Relaxed structures from a DFT study of gaseous Se(NMe2)2; name: bis(dimethylamido)selenium

They can include metastable forms and fragments. An ion may have rearranged or come apart. Learned potentials proposed many of the starting structures.

The neutral form of Se(NMe2)2 (4 C, 12 H, 2 N and 1 Se atoms, singlet), relaxed in ωB97X-D3(BJ):
19
pbc="F F F"
Se 0.428 -0.505 1.615
C 1.395 1.655 0.095
N 0.364 1.214 1.019
C -0.942 1.795 0.754
H 1.161 1.407 -0.96
H 1.51 2.751 0.164
H 2.354 1.188 0.358
H -0.883 2.894 0.839
H -1.669 1.429 1.492
H -1.32 1.556 -0.26
C 0.916 -1.771 -0.849
N -0.031 -1.607 0.241
C -1.419 -1.621 -0.187
H 0.828 -0.976 -1.616
H 1.942 -1.763 -0.455
H 0.743 -2.74 -1.349
H -2.079 -1.504 0.683
H -1.649 -2.586 -0.672
H -1.651 -0.817 -0.914

The cation of Se(NMe2)2 (4 C, 12 H, 2 N and 1 Se atoms, charge +1, doublet), relaxed in ωB97X-D3(BJ):
19
pbc="F F F"
Se -0.467 -0.101 1.416
C 1.758 1.42 0.672
N 0.299 1.292 0.703
C -0.482 2.3 -0.019
H 2.15 1.29 -0.351
H 2.041 2.421 1.032
H 2.219 0.67 1.328
H -0.199 3.301 0.34
H -1.554 2.152 0.166
H -0.295 2.248 -1.105
C -1.155 -2.604 0.401
N -0.544 -1.324 0.078
C -0.051 -1.102 -1.266
H -0.425 -3.413 0.234
H -1.478 -2.62 1.452
H -2.03 -2.769 -0.249
H 0.387 -0.101 -1.346
H -0.884 -1.199 -1.981
H 0.711 -1.861 -1.505

The anion of Se(NMe2)2 (4 C, 12 H, 2 N and 1 Se atoms, charge -1, doublet), relaxed in ωB97X-D3(BJ):
19
pbc="F F F"
Se 0.318 -0.223 1.116
C 1.375 2.301 0.047
N 0.39 1.831 0.988
C -0.897 2.422 0.723
H 1.1 2.107 -1.018
H 1.532 3.399 0.142
H 2.338 1.799 0.234
H -0.869 3.527 0.857
H -1.646 2.011 1.419
H -1.267 2.234 -0.314
C 0.891 -2.419 -0.745
N -0.016 -2.091 0.326
C -1.385 -2.293 -0.08
H 0.702 -1.839 -1.68
H 1.927 -2.21 -0.432
H 0.821 -3.497 -1.015
H -2.063 -1.989 0.734
H -1.581 -3.363 -0.314
H -1.669 -1.706 -0.987
